Relaxed structures from a DFT study of an adlayer of CH3O on Si-terminated CoSi2(111)

They can include metastable forms and reference structures, such as a clean host or a free molecule. Learned potentials proposed many of the starting structures, and made any amorphous part.

A slab (C7Co36H21O7Si72), relaxed in rev-vdW-DF2 with the first 54 atoms held:
143
Lattice="11.3475 0 0 -5.6737 9.8272 0 0 0 27.5" pbc="T T F"
Si 0 2.184 6
Si 3.783 2.184 6
Si 7.565 2.184 6
Si -1.891 5.46 6
Si 1.891 5.46 6
Si 5.674 5.46 6
Si -3.782 8.735 6
Si 0 8.735 6
Si 3.783 8.735 6
Co 1.891 1.092 6.772
Co 5.674 1.092 6.772
Co 9.456 1.092 6.772
Co 0 4.368 6.772
Co 3.783 4.368 6.772
Co 7.565 4.368 6.772
Co -1.891 7.643 6.772
Co 1.891 7.643 6.772
Co 5.674 7.643 6.772
Si 0 0 7.544
Si 3.783 0 7.544
Si 7.565 0 7.544
Si -1.891 3.276 7.544
Si 1.891 3.276 7.544
Si 5.674 3.276 7.544
Si -3.783 6.552 7.544
Si 0 6.552 7.544
Si 3.783 6.552 7.544
Si 1.891 1.092 9.088
Si 5.674 1.092 9.088
Si 9.456 1.092 9.088
Si 0 4.368 9.088
Si 3.783 4.368 9.088
Si 7.565 4.368 9.088
Si -1.891 7.643 9.088
Si 1.891 7.643 9.088
Si 5.674 7.643 9.088
Co 0 0 9.861
Co 3.783 0 9.861
Co 7.565 0 9.861
Co -1.891 3.276 9.861
Co 1.891 3.276 9.861
Co 5.674 3.276 9.861
Co -3.783 6.552 9.861
Co 0 6.552 9.861
Co 3.783 6.552 9.861
Si 0 2.184 10.633
Si 3.783 2.184 10.633
Si 7.565 2.184 10.633
Si -1.891 5.46 10.633
Si 1.891 5.46 10.633
Si 5.674 5.46 10.633
Si -3.782 8.735 10.633
Si 0 8.735 10.633
Si 3.783 8.735 10.633
Si 1.892 3.261 12.138
Si 5.67 3.255 12.139
Si 9.452 3.258 12.138
Si -0.002 6.53 12.137
Si 3.775 6.526 12.138
Si 7.562 6.524 12.136
Si -1.891 9.805 12.135
Si 1.885 9.805 12.144
Si 5.67 9.807 12.143
Co -0.013 2.164 13.007
Co 3.772 2.157 13.017
Co 7.555 2.16 13.022
Co -1.906 5.431 13.018
Co 1.876 5.436 13.028
Co 5.658 5.432 13.021
Co -3.796 8.705 13.01
Co -0.016 8.708 13.022
Co 3.768 8.712 13.008
Si 1.892 1.078 13.524
Si 5.67 1.077 13.548
Si 9.458 1.085 13.546
Si -0.003 4.359 13.544
Si 3.779 4.351 13.548
Si 7.561 4.356 13.545
Si -1.891 7.618 13.534
Si 1.888 7.623 13.546
Si 5.672 7.616 13.528
Si -3.029 9.122 15.245
Si 4.514 9.123 15.217
Si 0.729 2.602 15.255
Si 4.511 2.585 15.284
Si 8.29 2.611 15.276
Si -1.161 5.855 15.309
Si 2.618 5.86 15.309
Si 6.409 5.863 15.297
Si 0.71 9.125 15.267
Co 2.628 1.488 15.609
Co 6.428 1.496 15.638
Co 0.748 4.774 15.63
Co 4.531 4.785 15.62
Co 8.312 4.784 15.62
Co -1.148 8.044 15.614
Co 2.639 8.065 15.63
Co 6.423 8.07 15.611
Co 10.2 1.498 15.664
Si 0.745 0.399 16.452
Si 8.288 0.394 16.467
Si 4.516 0.42 16.619
Si -1.129 3.695 16.624
Si 2.673 3.679 16.622
Si 6.403 3.683 16.621
Si 4.527 6.949 16.592
Si -3.055 6.985 16.627
Si 0.734 6.963 16.625
O 4.386 0.453 18.27
O 6.446 3.48 18.266
O 2.801 3.628 18.274
O -1.077 3.701 18.292
O 4.469 6.953 18.253
O -3.312 7.071 18.263
O 0.671 7.116 18.273
H 3.753 8.831 18.833
H 2.38 1.688 18.924
H 5.54 8.612 18.93
H 9.974 1.752 18.991
H 8.52 2.81 19.023
H 6.155 1.233 19.062
H 1.044 2.885 19.125
H 6.416 5.381 19.149
H -1.864 5.82 19.126
H 2.282 6.071 19.116
C 4.563 8.114 19.069
H 0.331 9.261 19.123
C 5.463 0.389 19.215
C 2.133 2.734 19.167
C 9.611 2.781 19.167
H 4.876 4.465 19.227
H 0.681 5.269 19.241
C 5.971 4.383 19.276
C 1.205 6.235 19.268
C -2.376 6.778 19.306
H -1.628 7.581 19.379
H 4.464 7.795 20.117
H 5.016 0.461 20.218
H 2.493 2.96 20.182
H -1.493 3.078 20.198
H 6.273 3.963 20.248
H -2.945 6.717 20.246
H 1.039 6.715 20.245

A slab (C9Co36H27O9Si72), relaxed in rev-vdW-DF2 with the first 54 atoms held:
153
Lattice="11.3475 0 0 -5.6737 9.8272 0 0 0 27.5" pbc="T T F"
Si 0 2.184 6
Si 3.783 2.184 6
Si 7.565 2.184 6
Si -1.891 5.46 6
Si 1.891 5.46 6
Si 5.674 5.46 6
Si -3.782 8.735 6
Si 0 8.735 6
Si 3.783 8.735 6
Co 1.891 1.092 6.772
Co 5.674 1.092 6.772
Co 9.456 1.092 6.772
Co 0 4.368 6.772
Co 3.783 4.368 6.772
Co 7.565 4.368 6.772
Co -1.891 7.643 6.772
Co 1.891 7.643 6.772
Co 5.674 7.643 6.772
Si 0 0 7.544
Si 3.783 0 7.544
Si 7.565 0 7.544
Si -1.891 3.276 7.544
Si 1.891 3.276 7.544
Si 5.674 3.276 7.544
Si -3.783 6.552 7.544
Si 0 6.552 7.544
Si 3.783 6.552 7.544
Si 1.891 1.092 9.088
Si 5.674 1.092 9.088
Si 9.456 1.092 9.088
Si 0 4.368 9.088
Si 3.783 4.368 9.088
Si 7.565 4.368 9.088
Si -1.891 7.643 9.088
Si 1.891 7.643 9.088
Si 5.674 7.643 9.088
Co 0 0 9.861
Co 3.783 0 9.861
Co 7.565 0 9.861
Co -1.891 3.276 9.861
Co 1.891 3.276 9.861
Co 5.674 3.276 9.861
Co -3.783 6.552 9.861
Co 0 6.552 9.861
Co 3.783 6.552 9.861
Si 0 2.184 10.633
Si 3.783 2.184 10.633
Si 7.565 2.184 10.633
Si -1.891 5.46 10.633
Si 1.891 5.46 10.633
Si 5.674 5.46 10.633
Si -3.782 8.735 10.633
Si 0 8.735 10.633
Si 3.783 8.735 10.633
Si 1.888 3.252 12.138
Si 5.67 3.252 12.138
Si 9.453 3.252 12.138
Si 0.001 6.528 12.14
Si 3.783 6.528 12.14
Si 7.566 6.528 12.14
Si -1.892 9.802 12.141
Si 1.89 9.802 12.141
Si 5.673 9.802 12.141
Co -0.018 2.157 13.01
Co 3.764 2.157 13.01
Co 7.547 2.157 13.01
Co -1.9 5.432 13.02
Co 1.882 5.432 13.019
Co 5.665 5.432 13.019
Co -3.793 8.708 13.016
Co -0.011 8.708 13.016
Co 3.771 8.708 13.016
Si 1.884 1.075 13.541
Si 5.666 1.075 13.541
Si 9.449 1.075 13.541
Si 0.001 4.349 13.541
Si 3.783 4.349 13.541
Si 7.566 4.349 13.541
Si -1.893 7.626 13.546
Si 1.889 7.626 13.546
Si 5.672 7.626 13.546
Si 0.723 2.58 15.295
Si 4.505 2.58 15.295
Si 8.287 2.58 15.295
Si -1.141 5.858 15.299
Si 2.641 5.858 15.299
Si 6.424 5.858 15.299
Si -3.054 9.135 15.304
Si 0.728 9.134 15.304
Si 4.511 9.134 15.304
Co 2.624 1.502 15.614
Co 6.407 1.502 15.614
Co 10.189 1.502 15.614
Co 0.768 4.773 15.609
Co 4.551 4.773 15.609
Co 8.333 4.773 15.609
Co -1.143 8.051 15.617
Co 2.639 8.051 15.616
Co 6.422 8.051 15.616
Si 0.721 0.416 16.619
Si 4.503 0.416 16.619
Si 8.286 0.416 16.619
Si -1.111 3.691 16.621
Si 2.672 3.691 16.621
Si 6.455 3.691 16.621
Si -3.035 6.96 16.615
Si 0.748 6.96 16.615
Si 4.531 6.96 16.615
O 0.485 0.517 18.26
O 4.269 0.518 18.26
O 8.051 0.518 18.26
O -0.939 3.785 18.269
O 2.844 3.785 18.269
O 6.625 3.786 18.269
O -3.193 7.072 18.262
O 0.593 7.074 18.262
O 4.376 7.075 18.262
H 1.164 2.869 19.117
H 4.947 2.868 19.117
H 8.729 2.868 19.117
H 0.666 5.242 19.245
H 4.447 5.243 19.246
H -1.56 6.125 19.162
H 2.224 6.127 19.167
H 6.005 6.128 19.169
H -3.503 9.511 19.176
H 0.282 9.514 19.178
H 4.064 9.512 19.178
H -1.067 1.99 19.306
H 2.716 1.991 19.307
H 6.5 1.991 19.307
C -1.54 2.982 19.287
C 2.243 2.982 19.287
C 6.025 2.982 19.287
H 8.229 5.243 19.252
C -2.645 6.235 19.282
C 1.137 6.235 19.282
C 4.918 6.236 19.283
H -1.222 8.563 19.322
H 2.558 8.564 19.324
H 6.339 8.563 19.323
C -4.59 9.578 19.308
C -0.806 9.579 19.308
C 2.976 9.579 19.308
H -1.371 3.492 20.249
H 2.412 3.493 20.249
H 6.193 3.493 20.249
H -2.861 6.719 20.249
H 0.914 6.714 20.25
H 4.695 6.716 20.25
H 0.855 0.263 20.256
H 4.637 0.263 20.257
H 8.42 0.264 20.257

A slab (C9Co36H27O9Si72), relaxed in rev-vdW-DF2 with the first 54 atoms held:
153
Lattice="11.3475 0 0 -5.6737 9.8272 0 0 0 27.5" pbc="T T F"
Si 0 2.184 6
Si 3.783 2.184 6
Si 7.565 2.184 6
Si -1.891 5.46 6
Si 1.891 5.46 6
Si 5.674 5.46 6
Si -3.782 8.735 6
Si 0 8.735 6
Si 3.783 8.735 6
Co 1.891 1.092 6.772
Co 5.674 1.092 6.772
Co 9.456 1.092 6.772
Co 0 4.368 6.772
Co 3.783 4.368 6.772
Co 7.565 4.368 6.772
Co -1.891 7.643 6.772
Co 1.891 7.643 6.772
Co 5.674 7.643 6.772
Si 0 0 7.544
Si 3.783 0 7.544
Si 7.565 0 7.544
Si -1.891 3.276 7.544
Si 1.891 3.276 7.544
Si 5.674 3.276 7.544
Si -3.783 6.552 7.544
Si 0 6.552 7.544
Si 3.783 6.552 7.544
Si 1.891 1.092 9.088
Si 5.674 1.092 9.088
Si 9.456 1.092 9.088
Si 0 4.368 9.088
Si 3.783 4.368 9.088
Si 7.565 4.368 9.088
Si -1.891 7.643 9.088
Si 1.891 7.643 9.088
Si 5.674 7.643 9.088
Co 0 0 9.861
Co 3.783 0 9.861
Co 7.565 0 9.861
Co -1.891 3.276 9.861
Co 1.891 3.276 9.861
Co 5.674 3.276 9.861
Co -3.783 6.552 9.861
Co 0 6.552 9.861
Co 3.783 6.552 9.861
Si 0 2.184 10.633
Si 3.783 2.184 10.633
Si 7.565 2.184 10.633
Si -1.891 5.46 10.633
Si 1.891 5.46 10.633
Si 5.674 5.46 10.633
Si -3.782 8.735 10.633
Si 0 8.735 10.633
Si 3.783 8.735 10.633
Si 1.89 3.251 12.14
Si 5.673 3.251 12.14
Si 9.455 3.251 12.14
Si -0.001 6.527 12.14
Si 3.782 6.527 12.14
Si 7.564 6.527 12.14
Si -1.892 9.802 12.14
Si 1.891 9.802 12.14
Si 5.673 9.802 12.14
Co -0.012 2.156 13.016
Co 3.771 2.156 13.016
Co 7.553 2.156 13.016
Co -1.903 5.432 13.016
Co 1.88 5.432 13.016
Co 5.662 5.432 13.016
Co -3.794 8.708 13.016
Co -0.011 8.708 13.016
Co 3.771 8.708 13.016
Si 1.889 1.073 13.545
Si 5.672 1.073 13.545
Si 9.454 1.073 13.545
Si -0.001 4.349 13.545
Si 3.781 4.349 13.545
Si 7.564 4.349 13.545
Si -1.893 7.625 13.545
Si 1.89 7.625 13.545
Si 5.672 7.625 13.545
Si 0.74 2.582 15.303
Si 4.522 2.583 15.303
Si 8.305 2.583 15.303
Si -1.15 5.858 15.303
Si 2.633 5.858 15.303
Si 6.415 5.858 15.303
Si -3.041 9.134 15.303
Si 0.741 9.134 15.303
Si 4.524 9.134 15.303
Co 2.646 1.501 15.612
Co 6.428 1.501 15.612
Co 10.211 1.501 15.612
Co 0.756 4.777 15.611
Co 4.539 4.777 15.611
Co 8.321 4.777 15.611
Co -1.135 8.053 15.612
Co 2.648 8.053 15.612
Co 6.43 8.053 15.612
Si 0.762 0.406 16.623
Si 4.544 0.406 16.623
Si 8.327 0.406 16.623
Si -1.129 3.682 16.623
Si 2.654 3.682 16.623
Si 6.436 3.682 16.623
Si -3.02 6.957 16.623
Si 0.763 6.957 16.623
Si 4.545 6.957 16.623
O 0.689 0.181 18.264
O 4.471 0.181 18.264
O 8.254 0.181 18.264
O -1.191 3.455 18.264
O 2.592 3.455 18.264
O 6.375 3.455 18.264
O -3.077 6.727 18.264
O 0.705 6.728 18.264
O 4.488 6.727 18.264
H 0.43 2.061 19.142
H 4.212 2.061 19.143
H 7.996 2.062 19.142
H -1.47 5.333 19.142
H 2.313 5.333 19.141
H 6.096 5.333 19.142
H -3.387 8.604 19.134
H 0.395 8.605 19.133
H 4.181 8.606 19.132
C 0.915 1.096 19.336
C 4.698 1.096 19.336
C 8.481 1.097 19.336
C -0.978 4.371 19.337
C 2.803 4.371 19.338
C 6.587 4.371 19.338
C -2.89 7.647 19.338
C 0.892 7.648 19.338
C 4.675 7.648 19.339
H 1.992 1.26 19.477
H 5.775 1.26 19.475
H 9.558 1.26 19.476
H 0.097 4.543 19.485
H 3.878 4.542 19.487
H 7.662 4.542 19.486
H -1.818 7.828 19.502
H 1.964 7.83 19.5
H 5.747 7.826 19.505
H 0.49 0.643 20.247
H 4.274 0.643 20.247
H 8.056 0.644 20.247
H -1.405 3.914 20.246
H 2.375 3.915 20.245
H 6.159 3.914 20.246
H -3.325 7.188 20.242
H 0.458 7.19 20.241
H 4.236 7.19 20.241

A slab (C9Co36H27O9Si72), relaxed in rev-vdW-DF2 with the first 54 atoms held:
153
Lattice="11.3475 0 0 -5.6737 9.8272 0 0 0 27.5" pbc="T T F"
Si 0 2.184 6
Si 3.783 2.184 6
Si 7.565 2.184 6
Si -1.891 5.46 6
Si 1.891 5.46 6
Si 5.674 5.46 6
Si -3.782 8.735 6
Si 0 8.735 6
Si 3.783 8.735 6
Co 1.891 1.092 6.772
Co 5.674 1.092 6.772
Co 9.456 1.092 6.772
Co 0 4.368 6.772
Co 3.783 4.368 6.772
Co 7.565 4.368 6.772
Co -1.891 7.643 6.772
Co 1.891 7.643 6.772
Co 5.674 7.643 6.772
Si 0 0 7.544
Si 3.783 0 7.544
Si 7.565 0 7.544
Si -1.891 3.276 7.544
Si 1.891 3.276 7.544
Si 5.674 3.276 7.544
Si -3.783 6.552 7.544
Si 0 6.552 7.544
Si 3.783 6.552 7.544
Si 1.891 1.092 9.088
Si 5.674 1.092 9.088
Si 9.456 1.092 9.088
Si 0 4.368 9.088
Si 3.783 4.368 9.088
Si 7.565 4.368 9.088
Si -1.891 7.643 9.088
Si 1.891 7.643 9.088
Si 5.674 7.643 9.088
Co 0 0 9.861
Co 3.783 0 9.861
Co 7.565 0 9.861
Co -1.891 3.276 9.861
Co 1.891 3.276 9.861
Co 5.674 3.276 9.861
Co -3.783 6.552 9.861
Co 0 6.552 9.861
Co 3.783 6.552 9.861
Si 0 2.184 10.633
Si 3.783 2.184 10.633
Si 7.565 2.184 10.633
Si -1.891 5.46 10.633
Si 1.891 5.46 10.633
Si 5.674 5.46 10.633
Si -3.782 8.735 10.633
Si 0 8.735 10.633
Si 3.783 8.735 10.633
Si -1.87 3.259 12.139
Si 1.919 3.26 12.142
Si 5.697 3.258 12.145
Si -3.759 6.535 12.138
Si 0.026 6.542 12.138
Si 3.808 6.535 12.14
Si -5.652 9.812 12.138
Si -1.865 9.817 12.142
Si 1.914 9.817 12.142
Co 0.026 2.166 13.009
Co 3.809 2.169 13.025
Co 7.591 2.168 13.025
Co -1.862 5.445 13.008
Co 1.924 5.446 13.009
Co 5.7 5.438 13.014
Co -3.759 8.719 13.013
Co 0.026 8.724 13.021
Co 3.805 8.721 13.018
Si 1.9 1.086 13.537
Si 9.467 1.089 13.546
Si 0.015 4.362 13.516
Si 7.577 4.362 13.539
Si -1.881 7.641 13.529
Si 1.898 7.638 13.536
Si 5.68 7.631 13.523
Si 5.682 1.091 13.557
Si 3.789 4.361 13.554
Si -0.701 2.608 15.293
Si 3.072 2.577 15.32
Si 6.869 2.598 15.312
Si 4.953 5.848 15.298
Si -2.604 5.883 15.275
Si 1.194 5.875 15.289
Si -4.521 9.135 15.28
Si -0.716 9.156 15.306
Si 3.057 9.158 15.282
Co 1.152 1.503 15.611
Co 8.745 1.528 15.639
Co -0.728 4.811 15.576
Co 6.844 4.8 15.62
Co 4.912 8.047 15.588
Co -2.636 8.08 15.599
Co 1.147 8.065 15.617
Co 4.955 1.523 15.651
Co 3.049 4.769 15.65
Si 3.024 0.411 16.618
Si 6.851 0.426 16.629
Si 10.601 0.391 16.624
Si 1.124 3.721 16.609
Si 8.745 3.737 16.626
Si -0.779 6.981 16.618
Si 3.022 7.001 16.634
Si 6.797 6.987 16.6
Si 4.959 3.704 16.655
O 6.705 7.165 18.235
O 10.715 0.094 18.252
O 3.131 0.55 18.271
O 7.086 0.525 18.272
O 0.918 3.69 18.251
O 5.139 3.865 18.306
O 9.003 3.923 18.254
O 2.827 6.981 18.283
O -0.944 7.071 18.266
H -0.588 2.058 18.992
H 2.767 4.297 19.005
H 4.294 2.098 19.063
H 8.176 2.237 19.17
H -3.113 6.095 19.166
H 0.774 6.32 19.189
H 4.497 7.817 19.216
H -2.387 8.545 19.249
H 1.3 8.508 19.224
H -4.035 9.234 19.184
H -0.229 9.448 19.206
C 10.72 1.016 19.339
C 5.022 2.872 19.332
C 1.891 3.695 19.286
H -0.681 5.274 19.279
H 4.359 6.03 19.329
C -0.32 6.311 19.303
C 7.182 6.378 19.314
C 3.799 6.978 19.332
C -2.97 9.476 19.296
C 0.865 9.514 19.292
C 8.45 3.276 19.393
H 6.566 5.473 19.41
H 5.993 2.392 19.499
H 2.208 2.664 19.506
H 7.562 3.82 19.74
H 9.814 0.852 19.942
H 0.256 0.821 19.967
H 9.206 3.299 20.193
H 1.426 4.129 20.187
H 7.089 6.979 20.233
H 2.881 0.149 20.262
H 6.802 0.137 20.263
H 4.705 3.383 20.256
H -0.592 6.785 20.26
H 3.248 7.071 20.282

A slab (C9Co36H27O9Si72), relaxed in rev-vdW-DF2 with the first 54 atoms held:
153
Lattice="11.3475 0 0 -5.6737 9.8272 0 0 0 27.5" pbc="T T F"
Si 0 2.184 6
Si 3.783 2.184 6
Si 7.565 2.184 6
Si -1.891 5.46 6
Si 1.891 5.46 6
Si 5.674 5.46 6
Si -3.782 8.735 6
Si 0 8.735 6
Si 3.783 8.735 6
Co 1.891 1.092 6.772
Co 5.674 1.092 6.772
Co 9.456 1.092 6.772
Co 0 4.368 6.772
Co 3.783 4.368 6.772
Co 7.565 4.368 6.772
Co -1.891 7.643 6.772
Co 1.891 7.643 6.772
Co 5.674 7.643 6.772
Si 0 0 7.544
Si 3.783 0 7.544
Si 7.565 0 7.544
Si -1.891 3.276 7.544
Si 1.891 3.276 7.544
Si 5.674 3.276 7.544
Si -3.783 6.552 7.544
Si 0 6.552 7.544
Si 3.783 6.552 7.544
Si 1.891 1.092 9.088
Si 5.674 1.092 9.088
Si 9.456 1.092 9.088
Si 0 4.368 9.088
Si 3.783 4.368 9.088
Si 7.565 4.368 9.088
Si -1.891 7.643 9.088
Si 1.891 7.643 9.088
Si 5.674 7.643 9.088
Co 0 0 9.861
Co 3.783 0 9.861
Co 7.565 0 9.861
Co -1.891 3.276 9.861
Co 1.891 3.276 9.861
Co 5.674 3.276 9.861
Co -3.783 6.552 9.861
Co 0 6.552 9.861
Co 3.783 6.552 9.861
Si 0 2.184 10.633
Si 3.783 2.184 10.633
Si 7.565 2.184 10.633
Si -1.891 5.46 10.633
Si 1.891 5.46 10.633
Si 5.674 5.46 10.633
Si -3.782 8.735 10.633
Si 0 8.735 10.633
Si 3.783 8.735 10.633
Si -1.867 3.261 12.14
Si 1.916 3.26 12.14
Si 5.7 3.264 12.141
Si -3.757 6.539 12.141
Si 0.024 6.537 12.14
Si 3.807 6.535 12.14
Si -5.649 9.811 12.14
Si -1.865 9.815 12.141
Si 1.915 9.812 12.14
Co 0.026 2.166 13.015
Co 3.81 2.17 13.016
Co 7.593 2.169 13.017
Co -1.864 5.445 13.017
Co 1.917 5.441 13.015
Co 5.701 5.445 13.016
Co -3.755 8.721 13.016
Co 0.028 8.72 13.017
Co 3.808 8.717 13.015
Si 1.901 1.087 13.539
Si 5.686 1.09 13.538
Si 9.464 1.082 13.536
Si 0.008 4.358 13.536
Si 3.793 4.362 13.538
Si 7.577 4.366 13.538
Si -1.88 7.641 13.538
Si 1.899 7.634 13.536
Si 5.683 7.638 13.538
Si -0.726 2.575 15.292
Si 3.066 2.591 15.298
Si 6.867 2.621 15.296
Si -2.59 5.897 15.296
Si 1.165 5.851 15.292
Si 4.957 5.867 15.298
Si -4.499 9.142 15.298
Si 3.057 9.126 15.293
Si -0.699 9.173 15.295
Co 1.156 1.512 15.619
Co 4.956 1.542 15.617
Co 8.707 1.488 15.615
Co -0.749 4.764 15.614
Co 3.047 4.788 15.618
Co 6.848 4.818 15.618
Co 1.142 8.04 15.614
Co -2.609 8.094 15.617
Co 4.939 8.063 15.618
Si 3.038 0.439 16.62
Si 6.816 0.43 16.626
Si 10.59 0.436 16.625
Si 1.133 3.712 16.625
Si 4.928 3.715 16.621
Si 8.709 3.706 16.626
Si -0.748 6.981 16.626
Si 3.024 6.987 16.626
Si 6.82 6.991 16.621
O 6.635 0.296 18.27
O 10.446 0.436 18.276
O 3.068 0.642 18.268
O 8.529 3.57 18.271
O 0.988 3.711 18.275
O 4.954 3.916 18.268
O -0.929 6.846 18.27
O 2.881 6.989 18.276
O 6.848 7.194 18.268
H 4.994 1.998 19.095
H 6.885 5.272 19.088
H -2.567 8.548 19.088
H 0.795 1.243 19.183
H 8.24 1.286 19.169
H 2.562 2.734 19.234
H 2.677 4.522 19.191
H -1.212 4.558 19.17
H 4.451 6.005 19.235
H 0.678 7.835 19.165
H 4.576 7.792 19.189
H -5.005 9.283 19.236
C 0.102 0.398 19.289
C 7.583 0.423 19.329
C 5.359 3.013 19.297
C -1.871 3.695 19.33
C 1.989 3.672 19.29
C 7.247 6.287 19.296
C 3.883 6.946 19.291
C 0.017 6.976 19.329
C -2.208 9.564 19.296
H -1.255 2.787 19.4
H 6.457 2.997 19.371
H 0.63 6.066 19.406
H -3.003 6.272 19.375
H 2.526 9.342 19.399
H -1.111 9.551 19.379
H 3.03 0.099 20.242
H 4.932 3.381 20.245
H 6.815 6.65 20.243
H 10.933 0.46 20.261
H 7.014 0.553 20.265
H 1.47 3.725 20.261
H 8.907 3.826 20.265
H 3.366 7.005 20.263
H -0.552 7.114 20.263

A slab (C10Co36H30O10Si72), relaxed in rev-vdW-DF2 with the first 54 atoms held:
158
Lattice="11.3475 0 0 -5.6737 9.8272 0 0 0 27.5" pbc="T T F"
Si 0 2.184 6
Si 3.783 2.184 6
Si 7.565 2.184 6
Si -1.891 5.46 6
Si 1.891 5.46 6
Si 5.674 5.46 6
Si -3.782 8.735 6
Si 0 8.735 6
Si 3.783 8.735 6
Co 1.891 1.092 6.772
Co 5.674 1.092 6.772
Co 9.456 1.092 6.772
Co 0 4.368 6.772
Co 3.783 4.368 6.772
Co 7.565 4.368 6.772
Co -1.891 7.643 6.772
Co 1.891 7.643 6.772
Co 5.674 7.643 6.772
Si 0 0 7.544
Si 3.783 0 7.544
Si 7.565 0 7.544
Si -1.891 3.276 7.544
Si 1.891 3.276 7.544
Si 5.674 3.276 7.544
Si -3.783 6.552 7.544
Si 0 6.552 7.544
Si 3.783 6.552 7.544
Si 1.891 1.092 9.088
Si 5.674 1.092 9.088
Si 9.456 1.092 9.088
Si 0 4.368 9.088
Si 3.783 4.368 9.088
Si 7.565 4.368 9.088
Si -1.891 7.643 9.088
Si 1.891 7.643 9.088
Si 5.674 7.643 9.088
Co 0 0 9.861
Co 3.783 0 9.861
Co 7.565 0 9.861
Co -1.891 3.276 9.861
Co 1.891 3.276 9.861
Co 5.674 3.276 9.861
Co -3.783 6.552 9.861
Co 0 6.552 9.861
Co 3.783 6.552 9.861
Si 0 2.184 10.633
Si 3.783 2.184 10.633
Si 7.565 2.184 10.633
Si -1.891 5.46 10.633
Si 1.891 5.46 10.633
Si 5.674 5.46 10.633
Si -3.782 8.735 10.633
Si 0 8.735 10.633
Si 3.783 8.735 10.633
Si 0.015 0.001 12.134
Si -1.878 3.27 12.15
Si 1.913 3.251 12.135
Si 5.71 3.25 12.143
Si 0.005 6.545 12.137
Si 3.808 6.536 12.126
Si -1.86 9.808 12.15
Si 1.9 9.811 12.14
Si -3.738 6.539 12.153
Co 0.032 2.166 13.023
Co 3.812 2.166 13.021
Co 7.588 2.156 13.035
Co 1.92 5.441 12.996
Co 5.717 5.431 12.987
Co -3.757 8.74 12.973
Co 3.809 8.714 12.995
Co -1.867 5.469 13.059
Co 0.004 8.71 13.055
Si 9.47 1.083 13.537
Si 0.005 4.358 13.512
Si 3.802 4.373 13.505
Si 1.903 7.636 13.501
Si 5.699 7.636 13.486
Si 1.903 1.081 13.565
Si 5.678 1.088 13.573
Si 7.584 4.353 13.567
Si -1.93 7.655 13.656
Si 3.061 2.654 15.193
Si 4.983 5.838 15.223
Si 1.183 5.859 15.232
Si -0.661 2.545 15.312
Si 6.847 2.567 15.343
Si -4.465 9.105 15.262
Si 3.076 9.129 15.266
Si -0.711 9.167 15.293
Si -2.593 5.894 15.369
Co 4.947 8.041 15.536
Co 8.738 1.487 15.622
Co -0.735 4.768 15.578
Co 3.057 4.818 15.604
Co 6.863 4.76 15.648
Co 1.158 8.056 15.564
Co 1.24 1.475 15.71
Co 4.883 1.529 15.686
Co -2.588 8.046 15.87
Si 10.646 0.348 16.605
Si 6.832 0.396 16.602
Si 1.156 3.73 16.589
Si 4.896 3.742 16.62
Si 8.788 3.652 16.626
Si -0.603 6.914 16.617
Si 6.716 6.916 16.594
Si 3.04 7.005 16.587
Si 3.061 0.989 17.143
O -2.452 9.175 17.627
O 10.636 0.032 18.238
O 6.677 0.28 18.247
O 0.902 3.704 18.226
O 6.473 6.943 18.238
O 2.866 7.223 18.223
O 8.883 3.351 18.267
O 4.926 3.902 18.282
O -0.639 6.76 18.274
O 2.953 1.791 18.582
H 7.315 5.112 18.732
H 6.792 3.151 18.864
C -2.889 8.732 18.926
H 0.396 1.639 19.001
H 5.435 2.022 19.025
H -2.657 7.67 18.977
C 5.728 3.072 19.125
H 2.689 4.351 19.074
H -1.598 5.069 19.108
H 1.34 5.524 19.121
H -3.965 8.895 19.053
H 8.167 1.381 19.193
C 1.604 4.465 19.201
H 4.152 5.935 19.236
C 6.892 6.002 19.208
H 1.033 7.532 19.244
H 2.717 9.431 19.215
C 7.652 0.413 19.276
C -0.306 0.856 19.323
C 3.712 6.937 19.331
C -0.06 7.533 19.327
H -0.395 8.575 19.284
C -1.887 4.044 19.373
H 4.511 7.688 19.397
H -0.991 3.505 19.705
H -2.317 9.249 19.698
H 10.161 1.329 19.784
H 6.028 5.704 19.817
H -3.704 6.449 19.88
C 3.111 1.742 19.981
H 0.171 0.21 20.081
H 7.122 0.36 20.242
H 5.583 3.406 20.164
H 1.306 4.093 20.195
H 8.722 4.056 20.193
H 3.088 6.973 20.241
H 3.987 1.146 20.286
H -0.374 7.073 20.278
H 3.261 2.764 20.354
H 2.211 1.324 20.459
